Relaxed structures from a DFT study of CH3NC(CH2)NCH3 adsorbed on Si-terminated IrSi(011) (axes b < a < c)

They can include metastable forms and reference structures, such as a clean host or a free molecule. Learned potentials proposed many of the starting structures, and made any amorphous part.

A slab (C4H8Ir48N2Si48), relaxed in rev-vdW-DF2 with the first 48 atoms held:
110
Lattice="13.176 0 0 -5.5698 11.9409 0 0 0 25" pbc="T T F"
Si 6.923 2.416 6
Si -0.296 2.818 6
Si 2.237 5.401 6
Si 8.194 5.803 6
Si -2.449 8.386 6
Si 3.507 8.788 6
Si 6.04 11.371 6
Si -1.179 11.774 6
Ir 0.398 0.6 6.788
Ir 4.62 2.107 6.788
Ir 8.888 3.585 6.788
Ir -0.066 5.092 6.788
Ir 4.201 6.571 6.788
Ir 8.423 8.078 6.788
Ir -0.485 9.556 6.788
Ir 3.737 11.063 6.788
Ir 6.696 0.194 7.05
Ir 10.963 1.672 7.05
Ir 2.009 3.179 7.05
Ir 6.277 4.657 7.05
Ir -2.677 6.164 7.05
Ir 1.59 7.643 7.05
Ir 5.812 9.15 7.05
Ir -3.096 10.628 7.05
Si 2.703 0.961 7.837
Si 8.66 1.364 7.837
Si 11.193 3.947 7.837
Si 3.973 4.349 7.837
Si 6.506 6.932 7.837
Si -0.713 7.334 7.837
Si 1.82 9.917 7.837
Si 7.777 10.319 7.837
Si 12.434 0.724 8.916
Si 5.215 1.126 8.916
Si 7.747 3.709 8.916
Si 0.528 4.111 8.916
Si 3.061 6.694 8.916
Si 9.018 7.096 8.916
Si -1.625 9.68 8.916
Si 4.331 10.082 8.916
Ir 10.131 0.415 9.704
Ir 1.222 1.894 9.704
Ir 5.444 3.401 9.704
Ir 9.712 4.879 9.704
Ir 0.758 6.386 9.704
Ir 5.025 7.864 9.704
Ir -3.929 9.371 9.704
Ir 0.339 10.849 9.704
Ir 7.525 1.507 9.911
Ir -1.375 2.972 9.913
Ir 2.839 4.487 9.913
Ir 7.104 5.942 9.9
Ir -1.85 7.478 9.908
Ir 2.429 8.943 9.913
Ir 6.641 10.469 9.944
Ir -2.257 11.929 9.912
Si 9.514 2.64 10.745
Si -1.165 5.253 10.732
Si 7.308 8.254 10.67
Si 0.131 8.621 10.736
Si 2.623 11.234 10.715
Si -4.517 11.588 10.741
Si 3.51 2.272 10.751
Si 4.812 5.634 10.763
Si 0.12 2.139 11.889
Si 6.131 2.48 11.887
Si 8.593 5.076 11.862
Si 1.471 5.471 11.889
Si 3.934 8.072 11.902
Si -3.255 8.485 11.901
Si -0.792 11.089 11.886
Si 5.246 11.457 11.853
Ir -2.537 6.243 12.545
Ir 6.837 0.27 12.58
Ir 10.99 1.835 12.603
Ir 2.166 3.266 12.609
Ir 6.284 4.807 12.574
Ir 7.985 7.274 12.623
Ir 1.61 7.809 12.578
Ir 5.926 9.251 12.608
Ir -3.083 10.783 12.63
Ir 7.492 11.811 12.749
Ir 4.191 1.336 12.808
Ir 8.379 2.862 12.806
Ir -0.489 4.326 12.797
Ir 3.712 5.876 12.835
Ir -1.004 8.835 12.801
Ir 3.293 10.294 12.752
Si 9.094 0.625 13.403
Si 1.846 1.03 13.425
Si 4.42 3.615 13.429
Si 10.357 4.035 13.41
Si -0.277 6.603 13.399
Si 0.968 9.999 13.408
Si 5.749 6.965 13.595
Si 8.214 9.556 13.569
C 5.62 9.523 14.77
H 4.603 9.221 15.043
H 5.805 10.577 15.002
C 6.626 8.621 15.323
N 6.221 7.314 15.359
N 7.896 9.129 15.365
H 9.353 7.551 15.584
H 7.826 5.9 15.658
C 6.889 6.248 16.118
C 9.016 8.483 16.066
H -3.317 9.188 16.055
H 6.202 5.391 16.16
H 7.081 6.584 17.145
H 8.745 8.286 17.112

A slab (C4H8Ir48N2Si48), relaxed in rev-vdW-DF2 with the first 48 atoms held:
110
Lattice="13.176 0 0 -5.5698 11.9409 0 0 0 25" pbc="T T F"
Si 6.923 2.416 6
Si -0.296 2.818 6
Si 2.237 5.401 6
Si 8.194 5.803 6
Si -2.449 8.386 6
Si 3.507 8.788 6
Si 6.04 11.371 6
Si -1.179 11.774 6
Ir 0.398 0.6 6.788
Ir 4.62 2.107 6.788
Ir 8.888 3.585 6.788
Ir -0.066 5.092 6.788
Ir 4.201 6.571 6.788
Ir 8.423 8.078 6.788
Ir -0.485 9.556 6.788
Ir 3.737 11.063 6.788
Ir 6.696 0.194 7.05
Ir 10.963 1.672 7.05
Ir 2.009 3.179 7.05
Ir 6.277 4.657 7.05
Ir -2.677 6.164 7.05
Ir 1.59 7.643 7.05
Ir 5.812 9.15 7.05
Ir -3.096 10.628 7.05
Si 2.703 0.961 7.837
Si 8.66 1.364 7.837
Si 11.193 3.947 7.837
Si 3.973 4.349 7.837
Si 6.506 6.932 7.837
Si -0.713 7.334 7.837
Si 1.82 9.917 7.837
Si 7.777 10.319 7.837
Si 12.434 0.724 8.916
Si 5.215 1.126 8.916
Si 7.747 3.709 8.916
Si 0.528 4.111 8.916
Si 3.061 6.694 8.916
Si 9.018 7.096 8.916
Si -1.625 9.68 8.916
Si 4.331 10.082 8.916
Ir 10.131 0.415 9.704
Ir 1.222 1.894 9.704
Ir 5.444 3.401 9.704
Ir 9.712 4.879 9.704
Ir 0.758 6.386 9.704
Ir 5.025 7.864 9.704
Ir -3.929 9.371 9.704
Ir 0.339 10.849 9.704
Ir 7.517 1.494 9.912
Ir -1.372 2.975 9.909
Ir 7.133 5.966 9.871
Ir -1.856 7.467 9.905
Ir 2.431 8.941 9.893
Ir 6.639 10.453 9.915
Ir -2.26 11.937 9.914
Ir 2.84 4.503 9.963
Si 4.844 5.662 10.645
Si 9.508 2.641 10.711
Si -1.193 5.248 10.732
Si 7.301 8.239 10.735
Si 0.113 8.636 10.71
Si 2.631 11.213 10.73
Si -4.551 11.602 10.736
Si 3.5 2.259 10.788
Si 0.106 2.086 11.893
Si 6.088 2.445 11.91
Si 8.582 5.066 11.853
Si 1.354 5.376 11.856
Si 3.922 7.991 11.923
Si -3.248 8.441 11.877
Si -0.801 11.085 11.889
Si 5.244 11.37 11.882
Ir 6.244 4.801 12.372
Ir 10.955 1.789 12.546
Ir 1.548 7.767 12.47
Ir 6.846 0.236 12.577
Ir 2.122 3.174 12.634
Ir -2.551 6.213 12.571
Ir 5.943 9.136 12.593
Ir -3.099 10.774 12.587
Ir 3.54 5.704 12.658
Ir 4.2 1.33 12.848
Ir 8.346 2.825 12.752
Ir -0.536 4.273 12.797
Ir 8 7.244 12.752
Ir -1.023 8.821 12.782
Ir 3.303 10.218 12.777
Ir 7.465 11.772 12.778
Si 9.091 0.577 13.392
Si 10.306 3.986 13.402
Si -0.32 6.577 13.395
Si 8.187 9.53 13.404
Si 0.967 9.958 13.376
Si 1.829 0.998 13.452
Si 4.419 3.63 13.584
Si 5.749 6.856 13.561
C 3.05 5.944 14.871
H 2.756 6.985 15.018
H 2.258 5.224 15.093
N 4.771 4.297 15.257
C 4.378 5.607 15.264
N 5.364 6.61 15.325
H 6.906 4.305 15.487
H 4.197 8.384 15.782
H 6.054 2.804 15.944
C 5.999 3.901 15.962
C 5.076 7.813 16.127
H 5.947 8.479 16.066
H 5.954 4.239 17.006
H 4.927 7.522 17.177

A slab (C4H8Ir48N2Si48), relaxed in rev-vdW-DF2 with the first 48 atoms held:
110
Lattice="13.176 0 0 -5.5698 11.9409 0 0 0 25" pbc="T T F"
Si 6.923 2.416 6
Si -0.296 2.818 6
Si 2.237 5.401 6
Si 8.194 5.803 6
Si -2.449 8.386 6
Si 3.507 8.788 6
Si 6.04 11.371 6
Si -1.179 11.774 6
Ir 0.398 0.6 6.788
Ir 4.62 2.107 6.788
Ir 8.888 3.585 6.788
Ir -0.066 5.092 6.788
Ir 4.201 6.571 6.788
Ir 8.423 8.078 6.788
Ir -0.485 9.556 6.788
Ir 3.737 11.063 6.788
Ir 6.696 0.194 7.05
Ir 10.963 1.672 7.05
Ir 2.009 3.179 7.05
Ir 6.277 4.657 7.05
Ir -2.677 6.164 7.05
Ir 1.59 7.643 7.05
Ir 5.812 9.15 7.05
Ir -3.096 10.628 7.05
Si 2.703 0.961 7.837
Si 8.66 1.364 7.837
Si 11.193 3.947 7.837
Si 3.973 4.349 7.837
Si 6.506 6.932 7.837
Si -0.713 7.334 7.837
Si 1.82 9.917 7.837
Si 7.777 10.319 7.837
Si 12.434 0.724 8.916
Si 5.215 1.126 8.916
Si 7.747 3.709 8.916
Si 0.528 4.111 8.916
Si 3.061 6.694 8.916
Si 9.018 7.096 8.916
Si -1.625 9.68 8.916
Si 4.331 10.082 8.916
Ir 10.131 0.415 9.704
Ir 1.222 1.894 9.704
Ir 5.444 3.401 9.704
Ir 9.712 4.879 9.704
Ir 0.758 6.386 9.704
Ir 5.025 7.864 9.704
Ir -3.929 9.371 9.704
Ir 0.339 10.849 9.704
Ir 7.519 1.498 9.91
Ir -1.376 2.972 9.907
Ir 7.133 5.965 9.86
Ir -1.856 7.469 9.912
Ir 2.427 8.943 9.901
Ir 6.64 10.449 9.919
Ir -2.263 11.931 9.911
Ir 2.857 4.526 9.994
Si 3.508 2.264 10.745
Si 9.505 2.645 10.715
Si -1.19 5.251 10.736
Si 4.856 5.663 10.661
Si 0.122 8.626 10.717
Si 2.627 11.22 10.727
Si -4.552 11.596 10.74
Si 7.306 8.232 10.76
Si 0.078 2.088 11.887
Si 6.085 2.447 11.914
Si 8.601 5.09 11.862
Si 1.376 5.405 11.874
Si 3.909 8.033 11.878
Si -3.257 8.439 11.888
Si -0.803 11.065 11.883
Si 5.24 11.381 11.883
Ir 6.282 4.8 12.373
Ir 10.947 1.795 12.549
Ir 1.572 7.76 12.508
Ir 6.832 0.237 12.571
Ir 2.113 3.183 12.57
Ir -2.546 6.221 12.594
Ir 5.934 9.157 12.628
Ir -3.104 10.771 12.59
Ir 3.605 5.705 12.691
Ir 4.175 1.316 12.791
Ir 8.344 2.833 12.756
Ir -0.533 4.282 12.793
Ir 7.995 7.261 12.811
Ir -1.016 8.812 12.78
Ir 3.293 10.234 12.775
Ir 7.459 11.78 12.781
Si 9.078 0.59 13.394
Si 1.823 1.011 13.438
Si 10.309 3.991 13.41
Si -0.301 6.574 13.416
Si 5.694 6.889 13.446
Si 8.189 9.548 13.423
Si 0.959 9.964 13.384
Si 4.37 3.596 13.545
N 4.493 6.316 14.719
H 3.328 8.077 14.831
N 4.661 3.957 15.252
C 3.648 7.261 15.489
C 5.033 5.248 15.584
H 4.648 1.942 15.801
H 2.761 6.727 15.861
H 6.176 2.784 16.183
C 5.075 2.891 16.156
H 4.211 7.676 16.336
C 5.838 5.592 16.61
H 6.065 6.636 16.816
H 4.713 3.095 17.176
H 6.28 4.845 17.262

A slab (C4H8Ir48N2Si48), relaxed in rev-vdW-DF2 with the first 48 atoms held:
110
Lattice="13.176 0 0 -5.5698 11.9409 0 0 0 25" pbc="T T F"
Si 6.923 2.416 6
Si -0.296 2.818 6
Si 2.237 5.401 6
Si 8.194 5.803 6
Si -2.449 8.386 6
Si 3.507 8.788 6
Si 6.04 11.371 6
Si -1.179 11.774 6
Ir 0.398 0.6 6.788
Ir 4.62 2.107 6.788
Ir 8.888 3.585 6.788
Ir -0.066 5.092 6.788
Ir 4.201 6.571 6.788
Ir 8.423 8.078 6.788
Ir -0.485 9.556 6.788
Ir 3.737 11.063 6.788
Ir 6.696 0.194 7.05
Ir 10.963 1.672 7.05
Ir 2.009 3.179 7.05
Ir 6.277 4.657 7.05
Ir -2.677 6.164 7.05
Ir 1.59 7.643 7.05
Ir 5.812 9.15 7.05
Ir -3.096 10.628 7.05
Si 2.703 0.961 7.837
Si 8.66 1.364 7.837
Si 11.193 3.947 7.837
Si 3.973 4.349 7.837
Si 6.506 6.932 7.837
Si -0.713 7.334 7.837
Si 1.82 9.917 7.837
Si 7.777 10.319 7.837
Si 12.434 0.724 8.916
Si 5.215 1.126 8.916
Si 7.747 3.709 8.916
Si 0.528 4.111 8.916
Si 3.061 6.694 8.916
Si 9.018 7.096 8.916
Si -1.625 9.68 8.916
Si 4.331 10.082 8.916
Ir 10.131 0.415 9.704
Ir 1.222 1.894 9.704
Ir 5.444 3.401 9.704
Ir 9.712 4.879 9.704
Ir 0.758 6.386 9.704
Ir 5.025 7.864 9.704
Ir -3.929 9.371 9.704
Ir 0.339 10.849 9.704
Ir 7.524 1.506 9.912
Ir -1.376 2.974 9.918
Ir 2.833 4.484 9.913
Ir 7.106 5.939 9.896
Ir -1.851 7.475 9.906
Ir 6.64 10.463 9.906
Ir -2.261 11.925 9.918
Ir 2.434 8.974 9.958
Si 3.511 2.266 10.737
Si 9.511 2.649 10.742
Si -1.175 5.259 10.73
Si 4.82 5.628 10.725
Si 7.338 8.233 10.672
Si 0.125 8.616 10.746
Si 2.643 11.237 10.726
Si -4.534 11.589 10.741
Si 5.238 11.459 11.836
Si 0.096 2.115 11.879
Si 6.122 2.447 11.876
Si 8.583 5.096 11.866
Si 1.432 5.447 11.878
Si 3.873 8.038 11.877
Si -3.272 8.468 11.905
Si -0.812 11.052 11.887
Ir 5.908 9.187 12.447
Ir 6.873 0.208 12.54
Ir 10.964 1.843 12.617
Ir 2.15 3.223 12.587
Ir 6.263 4.797 12.554
Ir -2.541 6.242 12.556
Ir 1.589 7.794 12.601
Ir -3.126 10.764 12.649
Ir 7.965 7.277 12.685
Ir 7.459 11.81 12.745
Ir 4.194 1.302 12.779
Ir 8.353 2.877 12.793
Ir -0.506 4.309 12.786
Ir 3.664 5.817 12.755
Ir -1.021 8.823 12.807
Ir 3.372 10.26 12.987
Si 9.068 0.67 13.371
Si 1.835 1.009 13.429
Si 4.406 3.586 13.415
Si 10.336 4.041 13.414
Si -0.292 6.582 13.419
Si 0.967 9.969 13.435
Si 5.675 6.956 13.523
Si 8.14 9.551 13.56
C 5.82 9.202 14.611
C 4.66 10.124 14.791
N 5.59 7.813 15.03
N 7.141 9.738 14.995
H 5.007 11.125 15.075
H 3.878 9.759 15.474
H 3.713 7.665 16.056
C 4.796 7.495 16.207
H 4.933 6.428 16.439
C 7.472 9.858 16.404
H -4.72 10.34 16.499
H 7.52 8.87 16.898
H 6.73 10.481 16.932
H 5.127 8.08 17.079

A slab (C4H8Ir48N2Si48), relaxed in rev-vdW-DF2 with the first 48 atoms held:
110
Lattice="13.176 0 0 -5.5698 11.9409 0 0 0 25" pbc="T T F"
Si 6.923 2.416 6
Si -0.296 2.818 6
Si 2.237 5.401 6
Si 8.194 5.803 6
Si -2.449 8.386 6
Si 3.507 8.788 6
Si 6.04 11.371 6
Si -1.179 11.774 6
Ir 0.398 0.6 6.788
Ir 4.62 2.107 6.788
Ir 8.888 3.585 6.788
Ir -0.066 5.092 6.788
Ir 4.201 6.571 6.788
Ir 8.423 8.078 6.788
Ir -0.485 9.556 6.788
Ir 3.737 11.063 6.788
Ir 6.696 0.194 7.05
Ir 10.963 1.672 7.05
Ir 2.009 3.179 7.05
Ir 6.277 4.657 7.05
Ir -2.677 6.164 7.05
Ir 1.59 7.643 7.05
Ir 5.812 9.15 7.05
Ir -3.096 10.628 7.05
Si 2.703 0.961 7.837
Si 8.66 1.364 7.837
Si 11.193 3.947 7.837
Si 3.973 4.349 7.837
Si 6.506 6.932 7.837
Si -0.713 7.334 7.837
Si 1.82 9.917 7.837
Si 7.777 10.319 7.837
Si 12.434 0.724 8.916
Si 5.215 1.126 8.916
Si 7.747 3.709 8.916
Si 0.528 4.111 8.916
Si 3.061 6.694 8.916
Si 9.018 7.096 8.916
Si -1.625 9.68 8.916
Si 4.331 10.082 8.916
Ir 10.131 0.415 9.704
Ir 1.222 1.894 9.704
Ir 5.444 3.401 9.704
Ir 9.712 4.879 9.704
Ir 0.758 6.386 9.704
Ir 5.025 7.864 9.704
Ir -3.929 9.371 9.704
Ir 0.339 10.849 9.704
Ir 7.501 1.48 9.902
Ir -1.358 2.984 9.867
Ir 2.834 4.489 9.916
Ir 7.122 5.968 9.904
Ir -1.848 7.467 9.922
Ir 2.429 8.955 9.917
Ir 6.638 10.458 9.914
Ir -2.251 11.938 9.91
Si 9.512 2.654 10.629
Si 4.811 5.651 10.731
Si 7.319 8.242 10.747
Si -4.544 11.606 10.72
Si 3.496 2.276 10.758
Si -1.198 5.256 10.781
Si 0.139 8.62 10.756
Si 2.627 11.222 10.794
Si 0.156 2.167 11.861
Si 6.097 2.474 11.865
Si 8.656 5.116 11.924
Si 1.45 5.5 11.898
Si 3.908 8.17 11.902
Si -3.204 8.44 11.897
Si -0.746 11.111 11.897
Si 5.234 11.47 11.918
Ir 11.007 1.88 12.38
Ir 6.302 4.832 12.525
Ir 6.863 0.292 12.628
Ir 8.346 2.84 12.607
Ir 2.17 3.295 12.632
Ir 1.622 7.841 12.622
Ir 5.981 9.257 12.6
Ir -3.068 10.803 12.567
Ir -2.523 6.22 12.668
Ir 4.195 1.355 12.824
Ir -0.494 4.315 12.823
Ir 3.701 5.887 12.799
Ir 8.013 7.31 12.809
Ir -0.981 8.86 12.815
Ir 7.5 11.849 12.765
Ir 3.354 10.388 12.877
Si 1.861 1.058 13.413
Si 4.428 3.653 13.415
Si -0.273 6.606 13.433
Si 5.679 7.033 13.389
Si 8.233 9.606 13.399
Si 0.997 10.032 13.443
Si 9.137 0.809 13.608
Si 10.336 3.865 13.601
N 9.655 1.127 15.27
N 10.046 3.563 15.322
H 4.494 11.012 15.388
H 10.309 5.632 15.53
C 9.73 2.356 15.979
C 4.305 11.855 16.073
C 10.067 4.766 16.163
H 9.082 4.947 16.624
H 10.752 0.041 16.724
H 3.429 11.593 16.691
H 10.83 4.689 16.955
C 9.522 2.345 17.328
H 9.25 1.432 17.844
H 9.589 3.242 17.931
